Relaxed structures: Te2As2Se

In Te2As2Se, every Te atom was replaced by Sn, W or Po. Each began in the structure of Te2As2Se, and the atoms and the lattice relaxed within its symmetry.

Te2As2Se (R-3m), relaxed in r2SCAN+D3(BJ) (VASP):
{"group": "R-3m", "cell": {"a": 3.948, "c": 29.398}, "sites": [["As", "6c", 0, 0, 0.39], ["Se", "3a", 0, 0, 0], ["Te", "6c", 0, 0, 0.2218]]}

Te2As2Se (R-3m), relaxed in rev-vdW-DF2 (VASP):
{"group": "R-3m", "cell": {"a": 3.985, "c": 29.012}, "sites": [["As", "6c", 0, 0, 0.3911], ["Se", "3a", 0, 0, 0], ["Te", "6c", 0, 0, 0.2192]]}

Sn2As2Se (R-3m), relaxed in r2SCAN+D3(BJ) (VASP):
{"group": "R-3m", "cell": {"a": 4.006, "c": 25.208}, "sites": [["As", "6c", 0, 0, 0.3989], ["Se", "3a", 0, 0, 0], ["Sn", "6c", 0, 0, 0.2076]]}

Sn2As2Se (R-3m), relaxed in rev-vdW-DF2 (VASP):
{"group": "R-3m", "cell": {"a": 4.038, "c": 25.639}, "sites": [["As", "6c", 0, 0, 0.3976], ["Se", "3a", 0, 0, 0], ["Sn", "6c", 0, 0, 0.2075]]}

W2As2Se (R-3m), relaxed in rev-vdW-DF2 (VASP):
{"group": "R-3m", "cell": {"a": 3.084, "c": 32.695}, "sites": [["As", "6c", 0, 0, 0.4105], ["Se", "3a", 0, 0, 0], ["W", "6c", 0, 0, 0.1984]]}

Po2As2Se (R-3m), relaxed in rev-vdW-DF2 (VASP):
{"group": "R-3m", "cell": {"a": 4.071, "c": 29.151}, "sites": [["As", "6c", 0, 0, 0.3894], ["Po", "6c", 0, 0, 0.2188], ["Se", "3a", 0, 0, 0]]}
